Relaxed point defects in Mg3Ge3Ga10P16 (P-43n)

Each is one defect in a periodic cell, named by the atoms that it adds and removes. Nearby atoms may have rearranged, and its site needn't be the most stable one. Unless it was free, the lattice is the bulk crystal's, which may come from another functional.

One interstitial P atom (Ga20Ge6Mg6P33, charge -3), loosely relaxed in r2SCAN:
65
Lattice="11.0203 0 0 0 11.0203 0 0 0 11.0203" pbc="T T T"
Ga 2.793 10.934 0.009
Ga 8.247 0.213 0.08
Mg 5.709 2.643 0.116
Mg 5.531 8.494 0.062
P 6.013 0.278 1.02
P 8.078 2.507 1.098
P 9.634 4.104 1.08
P 1.268 6.785 1.239
P 1.411 1.386 1.329
P 4.13 4.197 1.382
P 6.977 6.852 1.387
P 9.618 9.71 1.365
P 4.008 9.721 1.542
Ga 2.655 8.157 2.571
Ga 0.04 0.006 2.7
Ga 2.825 2.733 2.717
Mg 10.94 5.37 2.778
Ga 5.559 5.519 2.752
Ga 8.272 8.306 2.76
Ge 6.209 0.557 3.236
Ga 7.926 2.308 3.337
P 1.312 9.509 4.011
P 4.266 1.5 4.133
P 4.104 6.867 4.064
P 9.866 1.387 4.215
P 1.478 4.043 4.204
P 6.867 4.194 4.238
P 9.606 6.937 4.201
P 6.876 9.549 4.192
Mg 2.819 10.949 5.375
Ga 2.811 5.514 5.485
Ga 8.261 5.534 5.541
Ga 5.466 8.211 5.468
Ge 0.016 8.276 5.473
Ge 0.102 2.746 5.564
Ga 5.439 2.902 5.602
Mg 8.316 11.008 5.574
P 9.636 4.07 6.806
P 1.457 6.96 6.771
P 1.425 1.396 6.898
P 6.798 1.468 6.931
P 6.868 6.898 6.855
P 4.209 9.585 6.931
P 9.792 9.571 6.923
P 4.118 4.22 6.961
Ga 2.841 2.699 8.245
Mg 0.038 5.528 8.248
Ga 8.247 8.307 8.156
Ga 0.077 11.015 8.242
Ge 5.539 11.013 8.245
Ga 8.292 2.757 8.255
Ga 5.532 5.578 8.274
Ga 2.772 8.264 8.273
P 9.731 1.363 9.542
P 7.017 9.74 9.47
P 4.147 1.301 9.59
P 1.533 4.079 9.622
P 6.944 4.225 9.561
P 9.566 7.012 9.607
P 1.385 9.639 9.633
P 4.115 6.887 9.655
Ga 0.103 2.743 10.89
Ge 8.295 5.594 10.914
Ge 2.771 5.499 10.989
Ga 10.971 8.319 10.989

One interstitial P atom (Ga20Ge6Mg6P33, charge +2, atomic moments summing to 0.5 μB), loosely relaxed in r2SCAN:
65
Lattice="11.0203 0 0 0 11.0203 0 0 0 11.0203" pbc="T T T"
Ga 11 2.736 0.006
Mg 5.516 2.982 0.018
Ge 2.739 5.544 0.01
Ga 11 8.286 0.001
Ga 2.518 10.984 0.03
P 5.176 0.369 0.252
P 9.563 4.1 1.282
P 1.42 6.949 1.301
P 6.95 1.23 1.443
P 1.335 1.403 1.411
P 6.95 6.816 1.431
P 9.642 9.633 1.375
P 4.027 4.266 1.465
P 4.073 9.725 1.491
Ga 8.288 8.239 2.749
Ga 10.986 11.012 2.733
Ga 2.753 2.759 2.759
Ga 8.297 2.858 2.803
Mg 0.008 5.489 2.765
Ga 5.505 5.545 2.791
Ga 2.668 8.197 2.836
Ge 5.523 10.981 2.962
P 4.2 1.46 4.105
P 9.712 1.457 4.068
P 6.861 4.163 4.139
P 4.122 6.882 4.149
P 6.859 9.529 4.132
P 1.272 9.6 4.097
P 1.439 4.056 4.224
P 9.601 6.939 4.219
Ge 0 2.765 5.515
Ga 5.513 2.808 5.523
Ga 2.774 5.5 5.525
Ga 8.245 5.507 5.515
Ga 5.51 8.198 5.528
Ge 11.018 8.261 5.512
Mg 2.755 11.012 5.517
Mg 8.306 11.017 5.511
P 9.597 4.065 6.806
P 1.434 6.956 6.801
P 1.307 1.441 6.949
P 6.834 1.448 6.918
P 4.148 4.147 6.904
P 6.896 6.874 6.882
P 4.214 9.567 6.928
P 9.737 9.572 6.931
Ga 2.672 2.874 8.229
Ga 5.522 5.535 8.24
Ga 8.297 8.236 8.231
Ge 5.586 10.967 8.153
Ga 8.284 2.753 8.255
Mg 0 5.517 8.252
Ga 2.766 8.249 8.257
Ga 11.012 11.015 8.278
P 4.113 1.221 9.541
P 6.977 9.696 9.533
P 9.666 1.389 9.626
P 6.987 4.239 9.557
P 4.065 6.808 9.596
P 1.341 9.604 9.606
P 9.585 6.938 9.724
P 1.421 4.107 9.759
Ge 8.259 5.538 11.012
Mg 5.526 8.254 11.001
Ga 8.366 10.984 10.961

One interstitial Ga atom (Ga21Ge6Mg6P32, charge +3), relaxed in r2SCAN:
65
Lattice="11.0203 0 0 0 11.0203 0 0 0 11.0203" pbc="T T T"
Ga 2.566 0.019 0.015
Ga 5.502 0.015 0.005
Ga 11.01 2.741 0.016
Mg 5.506 2.903 0.015
Ge 2.744 5.522 0.009
Ge 8.258 5.518 0.003
Mg 5.503 8.134 0
Ga -0.001 8.292 0.009
P 9.57 4.097 1.286
P 1.428 6.936 1.292
P 1.346 1.418 1.413
P 6.971 6.804 1.447
P 9.655 9.618 1.392
P 6.927 1.234 1.475
P 4.035 4.245 1.459
P 4.082 9.784 1.475
Ga 10.997 0.01 2.726
Ga 2.728 2.789 2.777
Ga 8.307 2.883 2.816
Ga 5.502 5.533 2.784
Mg 11.015 5.509 2.765
Ga 2.671 8.17 2.819
Ga 8.272 8.257 2.768
Ge 5.495 0.007 2.951
P 4.174 1.481 4.115
P 9.712 1.457 4.074
P 6.856 4.165 4.145
P 4.128 6.877 4.142
P 1.281 9.605 4.081
P 6.826 9.557 4.114
P 1.416 4.082 4.236
P 9.59 6.957 4.225
Ga 5.495 2.821 5.52
Ge 11.011 2.771 5.522
Ga 2.769 5.515 5.529
Ga 8.245 5.514 5.516
Ga 5.504 8.212 5.514
Ge 11.013 8.268 5.512
Mg 2.74 11.019 5.522
Mg 8.289 11.018 5.506
P 9.584 4.071 6.808
P 1.427 6.972 6.803
P 6.831 1.471 6.909
P 4.137 4.154 6.905
P 6.872 6.874 6.889
P 4.195 9.556 6.926
P 1.29 1.442 6.954
P 9.719 9.587 6.956
Ge 5.516 0.007 8.093
Ga 2.668 2.877 8.229
Mg 0.005 5.514 8.24
Ga 8.335 8.151 8.219
Ga 11.016 0.003 8.306
Ga 8.269 2.775 8.263
Ga 5.51 5.517 8.252
Ga 2.737 8.264 8.27
P 4.095 1.246 9.564
P 9.667 1.416 9.627
P 6.967 4.23 9.582
P 4.038 6.796 9.577
P 1.354 9.626 9.638
P 6.934 9.781 9.556
P 9.591 6.927 9.746
P 1.419 4.103 9.755
Ga 8.445 0.013 11.019

One interstitial Ga atom (Ga21Ge6Mg6P32, charge +1), loosely relaxed in r2SCAN:
65
Lattice="11.0203 0 0 0 11.0203 0 0 0 11.0203" pbc="T T T"
Mg 5.54 8.263 0.011
P 9.584 4.058 1.26
P 1.463 6.927 1.276
P 1.396 1.341 1.363
P 6.952 1.279 1.441
P 4.099 4.197 1.421
P 6.976 6.792 1.43
P 9.646 9.631 1.352
P 4.084 9.716 1.44
Ga 1.293 4.133 1.463
Ga 8.257 8.285 2.734
Ge 5.534 10.988 2.744
Ga 11.012 10.997 2.715
Ga 8.273 2.737 2.755
Ga 5.539 5.501 2.787
Ga 2.77 8.255 2.759
Ga 2.889 2.625 2.866
Mg 10.863 5.67 2.888
P 4.295 1.344 4.146
P 9.74 1.434 4.066
P 6.905 4.12 4.132
P 4.15 6.873 4.118
P 1.291 9.559 4.064
P 6.814 9.579 4.054
P 1.443 4.056 4.211
P 9.503 7.037 4.305
Ge 11.016 2.745 5.511
Ga 5.546 2.781 5.529
Ga 2.809 5.514 5.506
Ga 8.221 5.49 5.535
Ga 5.519 8.225 5.492
Ge 0.006 8.284 5.529
Mg 2.74 10.981 5.515
Mg 8.287 11.002 5.487
P 9.597 4.062 6.803
P 1.443 6.953 6.791
P 1.293 1.431 6.933
P 6.825 1.409 6.936
P 4.152 4.13 6.876
P 6.893 6.885 6.873
P 4.239 9.594 6.924
P 9.729 9.574 6.943
Ga 2.783 2.729 8.232
Ga 8.246 2.749 8.235
Mg 0.02 5.502 8.245
Ga 5.541 5.507 8.2
Ga 2.769 8.296 8.222
Ga 8.271 8.251 8.257
Ga 0.01 10.992 8.273
Ge 5.527 11.007 8.25
P 4.142 6.876 9.506
P 4.099 1.281 9.554
P 9.579 1.305 9.566
P 6.952 4.208 9.571
P 1.387 9.635 9.626
P 6.936 9.698 9.563
P 1.477 4.067 9.702
P 9.591 6.927 9.708
Ga 10.939 2.598 10.887
Ge 2.871 5.589 10.913
Mg 5.536 2.724 10.997
Ge 8.259 5.511 10.991
Ga 0.006 8.29 10.998
Ga 2.754 10.999 10.988
Ga 8.271 10.987 11.004

One interstitial Ga atom (Ga21Ge6Mg6P32, charge +2, atomic moments summing to 0.6 μB), relaxed in r2SCAN:
65
Lattice="11.0203 0 0 0 11.0203 0 0 0 11.0203" pbc="T T T"
Ga 2.587 0.014 0.014
Ga 5.501 0.019 0.007
Ga 8.426 0.013 -0.001
Ga 11.018 2.745 0.012
Mg 5.507 2.878 0.019
Ge 2.74 5.521 0.011
Ge 8.261 5.519 0.006
Ga 11.017 8.293 0.014
P 9.572 4.093 1.29
P 1.43 6.94 1.301
P 1.347 1.41 1.412
P 6.967 6.804 1.449
P 9.655 9.628 1.397
P 6.952 1.268 1.485
P 4.039 4.242 1.456
P 4.074 9.741 1.476
Ga 10.999 0.01 2.739
Ga 2.73 2.785 2.776
Ga 8.305 2.843 2.808
Ga 5.498 5.532 2.79
Mg 11.015 5.508 2.763
Ga 2.694 8.199 2.813
Ga 8.271 8.26 2.771
Ge 5.501 0.003 2.923
P 4.179 1.472 4.109
P 9.716 1.463 4.083
P 6.865 4.163 4.137
P 4.121 6.88 4.147
P 1.279 9.598 4.088
P 6.825 9.561 4.118
P 1.415 4.08 4.237
P 9.589 6.953 4.228
Mg 2.735 0.004 5.518
Mg 8.287 0.005 5.508
Ga 5.497 2.825 5.512
Ge 11.013 2.764 5.524
Ga 2.772 5.514 5.527
Ga 8.235 5.512 5.518
Ga 5.498 8.215 5.518
Ge 11.013 8.27 5.514
P 9.585 4.073 6.81
P 1.421 6.965 6.806
P 6.822 1.47 6.91
P 4.134 4.156 6.897
P 6.873 6.879 6.888
P 4.188 9.567 6.928
P 9.721 9.585 6.947
P 1.288 1.449 6.951
Ge 5.503 0.017 8.118
Ga 2.695 2.84 8.223
Ga 5.509 5.518 8.245
Ga 8.315 8.186 8.227
Ga 11.015 0.003 8.296
Ga 8.265 2.774 8.265
Mg 0.002 5.51 8.255
Ga 2.734 8.266 8.27
P 6.952 9.754 9.538
P 4.066 1.285 9.557
P 9.668 1.412 9.627
P 6.961 4.232 9.587
P 4.038 6.795 9.578
P 1.349 9.631 9.638
P 1.431 4.097 9.745
P 9.586 6.935 9.744
Mg 5.512 8.145 11.01

One interstitial Ge atom (Ga20Ge7Mg6P32, charge +4), loosely relaxed in r2SCAN:
65
Lattice="11.0203 0 0 0 11.0203 0 0 0 11.0203" pbc="T T T"
Ga 2.525 0.018 0.01
Ge 5.502 0.032 0.008
Ga 11.006 2.741 0.019
Mg 5.497 2.928 0.019
Ge 2.75 5.523 0.011
Ge 8.25 5.516 0.008
Ga 11.018 8.292 0.008
P 9.571 4.103 1.283
P 1.427 6.938 1.283
P 1.341 1.426 1.419
P 9.664 9.611 1.398
P 4.111 9.82 1.447
P 6.94 1.2 1.477
P 4.025 4.243 1.468
P 6.972 6.807 1.452
Ga 10.996 0.012 2.726
Ga 2.722 2.789 2.783
Ga 8.326 2.919 2.833
Ga 5.498 5.536 2.776
Mg 11.014 5.511 2.767
Ga 8.277 8.254 2.769
Ga 2.625 8.113 2.863
Ge 5.508 0.001 2.986
P 4.177 1.485 4.114
P 9.708 1.457 4.069
P 6.847 4.175 4.144
P 4.133 6.873 4.148
P 6.835 9.544 4.126
P 1.278 9.609 4.083
P 1.413 4.085 4.236
P 9.592 6.959 4.225
Mg 2.742 0.001 5.52
Mg 8.29 -0.001 5.506
Ga 5.495 2.826 5.517
Ge 11.009 2.776 5.518
Ga 2.762 5.515 5.531
Ga 8.256 5.509 5.512
Ga 5.504 8.208 5.519
Ge 11.011 8.267 5.515
P 9.584 4.069 6.811
P 1.426 6.975 6.803
P 6.833 1.479 6.901
P 4.143 4.163 6.901
P 6.869 6.864 6.887
P 4.193 9.552 6.921
P 1.292 1.445 6.951
P 9.717 9.594 6.959
Ge 5.516 0.009 8.06
Ga 2.64 2.923 8.2
Mg 0.008 5.512 8.234
Ga 8.371 8.103 8.186
Ga 0 0.005 8.304
Ga 8.273 2.773 8.261
Ga 5.511 5.513 8.26
Ga 2.734 8.264 8.267
P 4.09 1.221 9.568
P 9.675 1.422 9.62
P 6.973 4.223 9.582
P 4.03 6.792 9.571
P 1.345 9.617 9.63
P 6.919 9.812 9.572
P 1.418 4.105 9.766
P 9.591 6.92 9.755
Ga 8.487 0.009 11.017
Mg 5.502 8.111 11.015

One interstitial Ge atom (Ga20Ge7Mg6P32, charge +2), loosely relaxed in r2SCAN:
65
Lattice="11.0203 0 0 0 11.0203 0 0 0 11.0203" pbc="T T T"
Mg 5.548 8.263 0.01
P 9.598 4.05 1.265
P 1.47 6.901 1.272
P 1.397 1.337 1.359
P 6.953 1.277 1.438
P 4.098 4.212 1.408
P 6.984 6.784 1.426
P 9.649 9.627 1.353
P 4.081 9.713 1.435
Ge 1.25 4.165 1.498
Ga 8.245 8.295 2.729
Ge 5.533 10.985 2.743
Ga 11.009 10.99 2.719
Ga 2.905 2.606 2.849
Ga 8.271 2.718 2.777
Ga 5.544 5.508 2.792
Ga 2.778 8.253 2.775
Mg 10.813 5.716 2.945
P 4.296 1.347 4.137
P 9.738 1.418 4.069
P 6.905 4.12 4.13
P 4.161 6.877 4.119
P 1.29 9.554 4.063
P 6.811 9.583 4.055
P 1.455 4.047 4.192
P 9.466 7.075 4.339
Ge 10.999 2.736 5.5
Ga 5.547 2.781 5.529
Ga 2.82 5.533 5.501
Ga 8.208 5.49 5.543
Ga 5.522 8.23 5.498
Ge 0.004 8.295 5.541
Mg 2.744 10.976 5.51
Mg 8.28 10.997 5.496
P 9.598 4.063 6.795
P 1.444 6.954 6.787
P 1.298 1.437 6.92
P 6.824 1.412 6.938
P 4.146 4.128 6.872
P 6.888 6.887 6.88
P 4.237 9.591 6.928
P 9.731 9.584 6.951
Ga 2.79 2.717 8.226
Ga 8.252 2.75 8.232
Mg 0.017 5.505 8.236
Ga 5.546 5.497 8.203
Ga 2.767 8.292 8.222
Ge 5.53 11.004 8.247
Ga 8.266 8.26 8.251
Ga 0.02 10.992 8.272
P 4.105 1.279 9.548
P 4.147 6.867 9.505
P 9.585 1.301 9.562
P 6.966 4.203 9.581
P 1.389 9.626 9.635
P 6.939 9.703 9.563
P 1.476 4.068 9.698
P 9.593 6.932 9.691
Ga 10.935 2.581 10.876
Ge 2.882 5.587 10.891
Mg 5.538 2.716 10.99
Ge 8.276 5.528 10.979
Ga 11.011 8.281 10.993
Ga 2.769 10.995 10.974
Ga 8.275 10.984 11.006

One interstitial Ge atom (Ga20Ge7Mg6P32, charge +3, atomic moments summing to 0.6 μB), relaxed in r2SCAN:
65
Lattice="11.0203 0 0 0 11.0203 0 0 0 11.0203" pbc="T T T"
Ga 2.55 0.014 0.012
Ge 5.496 0.022 0.013
Ga 8.462 0.017 0
Ga 11.013 2.743 0.014
Mg 5.506 2.91 0.022
Ge 2.743 5.523 0.01
Ge 8.26 5.516 0.005
Ga 11.019 8.292 0.012
P 9.573 4.095 1.288
P 1.428 6.939 1.295
P 1.344 1.417 1.416
P 6.971 6.801 1.45
P 9.66 9.62 1.398
P 6.955 1.245 1.49
P 4.032 4.247 1.462
P 4.08 9.758 1.473
Ga 10.997 0.011 2.734
Ga 2.728 2.787 2.777
Ga 8.323 2.88 2.829
Ga 5.497 5.536 2.788
Mg 11.015 5.509 2.766
Ga 2.663 8.166 2.837
Ga 8.274 8.255 2.768
Ge 5.505 11.018 2.958
P 4.178 1.477 4.11
P 9.715 1.459 4.082
P 6.857 4.169 4.141
P 4.125 6.879 4.148
P 6.833 9.55 4.123
P 1.276 9.606 4.088
P 1.416 4.082 4.235
P 9.589 6.955 4.227
Mg 2.738 0.002 5.517
Mg 8.288 0.002 5.509
Ga 5.496 2.825 5.514
Ge 11.012 2.772 5.522
Ga 2.766 5.515 5.528
Ga 8.242 5.513 5.517
Ga 5.5 8.213 5.519
Ge 11.013 8.266 5.513
P 9.585 4.073 6.809
P 1.422 6.968 6.806
P 1.286 1.443 6.946
P 6.829 1.476 6.905
P 4.135 4.155 6.898
P 6.87 6.874 6.889
P 4.189 9.562 6.925
P 9.72 9.588 6.949
Ge 5.509 0.017 8.088
Ga 2.663 2.873 8.208
Mg 0.003 5.511 8.247
Ga 5.508 5.514 8.247
Ga 8.34 8.152 8.21
Ga 11.015 0.002 8.296
Ga 8.269 2.777 8.263
Ga 2.734 8.264 8.267
P 6.951 9.778 9.544
P 4.069 1.265 9.554
P 9.674 1.418 9.62
P 6.966 4.231 9.583
P 4.034 6.792 9.571
P 1.344 9.624 9.631
P 9.588 6.93 9.75
P 1.425 4.1 9.754
Mg 5.511 8.119 11.008

One interstitial Ge atom (Ga20Ge7Mg6P32, charge +1, atomic moments summing to 0.5 μB), loosely relaxed in r2SCAN:
65
Lattice="11.0203 0 0 0 11.0203 0 0 0 11.0203" pbc="T T T"
Mg 5.541 8.275 0.01
P 9.594 4.075 1.26
P 1.482 6.884 1.253
P 6.948 1.281 1.436
P 1.399 1.37 1.372
P 4.078 4.191 1.433
P 6.972 6.798 1.424
P 9.653 9.63 1.35
P 4.072 9.72 1.436
Ge 1.272 4.147 1.516
Ga 8.258 8.286 2.725
Ge 5.536 10.981 2.747
Ga 11.013 10.999 2.712
Ga 8.281 2.729 2.753
Ga 5.536 5.504 2.774
Ga 2.77 8.24 2.757
Ga 2.915 2.62 2.892
Mg 10.842 5.666 2.923
P 9.74 1.428 4.071
P 6.904 4.119 4.116
P 4.155 6.874 4.119
P 1.288 9.549 4.053
P 6.824 9.58 4.055
P 4.303 1.33 4.16
P 1.456 4.054 4.233
P 9.495 7.05 4.313
Ge 11.007 2.736 5.525
Ga 5.554 2.784 5.527
Ga 2.828 5.523 5.519
Ga 8.214 5.487 5.53
Ga 5.525 8.229 5.489
Ge 0.008 8.288 5.537
Mg 2.732 10.97 5.509
Mg 8.286 11 5.494
P 9.589 4.064 6.806
P 1.452 6.959 6.796
P 1.295 1.42 6.936
P 6.824 1.411 6.939
P 4.154 4.126 6.874
P 6.893 6.884 6.867
P 4.237 9.597 6.917
P 9.729 9.58 6.95
Ga 2.782 2.727 8.222
Ga 8.236 2.757 8.241
Mg 0.022 5.505 8.236
Ga 5.54 5.507 8.188
Ga 2.776 8.305 8.224
Ge 5.524 11.007 8.248
Ga 8.267 8.252 8.251
Ga 0.01 10.989 8.284
P 4.097 1.284 9.549
P 4.165 6.899 9.488
P 9.577 1.309 9.572
P 6.928 4.21 9.569
P 1.387 9.632 9.642
P 6.937 9.702 9.561
P 1.473 4.062 9.688
P 9.584 6.924 9.697
Ga 10.939 2.612 10.866
Ge 2.905 5.562 10.866
Mg 5.525 2.726 11
Ge 8.245 5.513 10.976
Ga 11.017 8.269 10.998
Ga 2.753 11.011 10.985
Ga 8.271 10.985 11.006

P in place of one Mg atom (Ga20Ge6Mg5P33, charge +3), relaxed in r2SCAN:
64
Lattice="11.0203 0 0 0 11.0203 0 0 0 11.0203" pbc="T T T"
Ga 11.015 2.737 0.003
Ge 2.759 5.514 0.004
Ga 11.016 8.291 0.008
P 9.556 4.067 1.285
P 1.431 6.955 1.32
P 1.39 1.381 1.352
P 4.089 4.189 1.43
P 6.974 6.795 1.441
P 9.674 9.646 1.395
P 4.094 9.708 1.407
P 6.896 1.293 1.491
Ga 0.007 0.079 2.708
Ga 2.689 2.772 2.737
Mg 11.002 5.496 2.73
Ga 2.838 8.249 2.731
Ga 8.296 8.253 2.743
Ga 8.248 2.762 2.754
Ga 5.527 5.496 2.771
Ge 5.505 10.923 2.763
P 9.716 1.441 4.068
P 6.859 4.104 4.134
P 4.128 6.851 4.117
P 6.834 9.572 4.067
P 4.097 1.313 4.18
P 1.435 4.085 4.204
P 9.646 6.989 4.212
P 1.431 9.698 4.182
Ge 0.007 2.756 5.426
Ga 5.504 8.216 5.413
P 2.756 0.005 5.508
Mg 8.271 -0.001 5.499
Ga 2.783 5.51 5.511
Ga 8.245 5.514 5.502
Ga 5.498 2.801 5.588
Ge 0.011 8.285 5.593
P 1.413 1.321 6.829
P 9.63 4.033 6.808
P 1.433 6.941 6.808
P 4.095 9.698 6.819
P 6.821 1.44 6.939
P 4.126 4.157 6.899
P 6.859 6.924 6.881
P 9.707 9.588 6.948
Ga 5.522 5.525 8.238
Ge 5.498 0.089 8.251
Ga 2.816 2.779 8.285
Ga 8.275 2.766 8.267
Mg 11 5.522 8.271
Ga 2.682 8.254 8.278
Ga 8.25 8.264 8.271
Ga 11.015 10.942 8.317
P 6.897 9.728 9.532
P 4.077 1.309 9.587
P 9.67 1.392 9.62
P 6.963 4.227 9.575
P 4.077 6.822 9.572
P 1.419 4.083 9.712
P 9.568 6.956 9.732
P 1.385 9.641 9.665
Ga 2.733 0.003 11.017
Ga 8.283 -0.001 11.015
Mg 5.545 2.76 11.005
Ge 8.264 5.514 11.015
Mg 5.549 8.232 11.007

P in place of one Mg atom (Ga20Ge6Mg5P33, charge +1), relaxed in r2SCAN:
64
Lattice="11.0203 0 0 0 11.0203 0 0 0 11.0203" pbc="T T T"
Ga 2.72 0.018 0.016
Mg 5.548 2.77 0.009
Mg 5.497 8.275 0.021
Ga 11.013 8.278 0.01
P 9.567 4.066 1.27
P 1.442 6.932 1.296
P 1.37 1.384 1.385
P 4.085 4.218 1.43
P 6.946 6.807 1.43
P 9.635 9.624 1.375
P 6.935 1.288 1.461
P 4.054 9.74 1.47
Ga 10.969 0.021 2.691
Ga 2.727 2.797 2.734
Ga 8.244 2.776 2.746
Mg 10.998 5.503 2.725
Ge 5.485 0.001 2.782
Ga 5.499 5.533 2.795
Ga 2.727 8.284 2.779
Ga 8.245 8.265 2.761
P 9.703 1.444 4.055
P 4.181 1.51 4.12
P 6.874 4.14 4.132
P 4.107 6.903 4.144
P 1.197 9.615 4.101
P 6.79 9.602 4.081
P 1.434 4.097 4.201
P 9.577 6.939 4.203
Ge 0.046 2.714 5.427
P 2.856 10.946 5.405
Mg 8.261 0.008 5.509
Ga 2.776 5.527 5.528
Ga 8.252 5.485 5.502
Ga 5.487 8.253 5.505
Ge 10.967 8.257 5.519
Ga 5.527 2.832 5.555
P 1.472 1.277 6.772
P 9.651 4.006 6.798
P 1.42 6.983 6.802
P 4.142 4.163 6.897
P 6.885 6.901 6.886
P 9.696 9.568 6.94
P 6.804 1.437 6.96
P 4.188 9.663 6.998
Ga 2.835 2.721 8.239
Ga 5.525 5.533 8.244
Ge 5.533 0.034 8.316
Ga 8.29 2.748 8.263
Mg 0.009 5.504 8.251
Ga 2.728 8.274 8.287
Ga 8.252 8.259 8.285
Ga 0.043 10.938 8.256
P 4.1 1.306 9.614
P 9.702 1.367 9.595
P 6.97 4.219 9.573
P 4.075 6.828 9.58
P 6.937 9.719 9.598
P 1.45 4.05 9.681
P 9.582 6.931 9.721
P 1.383 9.636 9.673
Ga 0.011 2.726 11.004
Ge 2.77 5.501 10.997
Ge 8.259 5.516 11.017
Ga 8.321 11.006 11.003

P in place of one Ga atom (Ga19Ge6Mg6P33, charge +1, atomic moments summing to 0.5 μB), loosely relaxed in r2SCAN:
64
Lattice="11.0203 0 0 0 11.0203 0 0 0 11.0203" pbc="T T T"
Ga 8.292 0.007 0.004
Mg 5.514 2.733 0.022
Ge 2.749 5.526 0.002
Mg 5.496 8.273 0.034
Ga 11.012 8.301 0.008
P 1.454 1.285 1.269
P 9.596 4.068 1.286
P 1.454 6.967 1.293
P 4.082 4.23 1.412
P 6.966 6.807 1.442
P 9.632 9.632 1.367
P 6.951 1.289 1.461
P 4.09 9.818 1.486
Ga 2.829 2.73 2.727
Ga 8.274 2.764 2.75
Mg 0.019 5.507 2.735
Ga 0.019 10.957 2.698
Ge 5.573 0.006 2.832
Ga 5.53 5.506 2.79
Ga 2.763 8.277 2.763
Ga 8.285 8.251 2.775
P 9.778 1.447 4.024
P 4.236 1.43 4.089
P 6.895 4.124 4.143
P 4.152 6.895 4.121
P 1.306 9.573 4.089
P 6.864 9.58 4.116
P 1.457 4.049 4.17
P 9.609 6.931 4.218
Mg 8.291 0.045 5.511
Ge 0.015 2.766 5.479
Ga 5.501 2.802 5.53
Ga 2.801 5.511 5.494
Ga 8.238 5.507 5.514
Ga 5.528 8.231 5.516
Ge 11.008 8.271 5.509
Mg 2.767 11.018 5.509
P 9.587 4.046 6.788
P 1.428 6.963 6.797
P 1.288 1.447 6.918
P 4.131 4.143 6.909
P 6.891 6.88 6.889
P 9.697 9.572 6.928
P 6.764 1.431 6.993
P 4.211 9.579 6.954
Ga 10.953 0.044 8.237
Ga 5.51 5.528 8.247
Mg 11.01 5.507 8.231
Ga 2.703 2.781 8.255
Ga 8.247 2.77 8.267
Ga 2.758 8.269 8.267
Ga 8.251 8.264 8.268
Ge 5.492 10.976 8.291
P 3.988 1.265 9.626
P 9.62 1.385 9.63
P 6.937 4.214 9.599
P 4.062 6.822 9.603
P 1.312 9.709 9.601
P 6.935 9.715 9.603
P 1.43 4.104 9.722
P 9.588 6.943 9.71
Ga 0.005 2.714 10.972
Ge 8.271 5.512 11.017
P 2.718 10.965 10.956

Mg in place of one P atom (Ga20Ge6Mg7P31, charge +1), loosely relaxed in r2SCAN:
64
Lattice="11.0203 0 0 0 11.0203 0 0 0 11.0203" pbc="T T T"
Mg 5.125 3.056 0.25
P 1.584 6.818 1.173
P 9.59 4.048 1.263
P 1.41 1.356 1.371
P 6.842 1.37 1.392
P 6.956 6.794 1.378
P 9.636 9.639 1.352
P 4.118 9.723 1.398
Mg 3.146 5.145 2.352
Ga 8.294 2.696 2.703
Mg 0.018 5.474 2.696
Ga 8.296 8.25 2.742
Ga 2.774 8.273 2.662
Ga 0.021 10.994 2.704
Ge 5.547 10.994 2.739
Ga 2.898 2.595 2.779
Ga 5.859 5.61 3.011
P 1.308 9.525 4.023
P 6.843 9.563 4.039
P 4.271 1.311 4.128
P 9.734 1.406 4.056
P 4.159 6.851 4.112
P 1.468 3.978 4.182
P 6.979 4.03 4.193
P 9.618 6.904 4.17
Ga 5.517 2.722 5.542
Ge 10.973 2.737 5.528
Ga 2.782 5.444 5.536
Ga 8.295 5.503 5.531
Ge 11.012 8.249 5.46
Ga 5.55 8.297 5.547
Mg 2.719 10.968 5.478
Mg 8.277 11.004 5.506
P 1.433 6.958 6.739
P 6.921 6.881 6.848
P 1.272 1.389 6.898
P 9.569 4.049 6.858
P 4.152 4.087 6.877
P 9.73 9.546 6.915
P 6.834 1.41 6.981
P 4.225 9.662 6.953
Ga 2.717 2.708 8.22
Mg 0.021 5.531 8.223
Ga 5.539 5.514 8.179
Ga 2.736 8.307 8.169
Ge 5.512 0.049 8.318
Ga 8.213 2.756 8.337
Ga 8.265 8.269 8.255
Ga 10.992 11.001 8.29
P 4.084 6.877 9.394
P 4.058 1.361 9.624
P 1.433 4.074 9.634
P 1.373 9.618 9.615
P 6.945 9.728 9.577
P 9.652 1.379 9.651
P 6.84 4.198 9.668
P 9.567 6.909 9.704
Ge 3.042 5.364 10.76
Mg 5.483 8.234 10.943
Ga 8.261 0.039 11.011
Ga 0.054 2.723 10.994
Ge 8.269 5.463 10.993
Ga 11.018 8.258 10.994
Ga 2.721 11.002 10.987
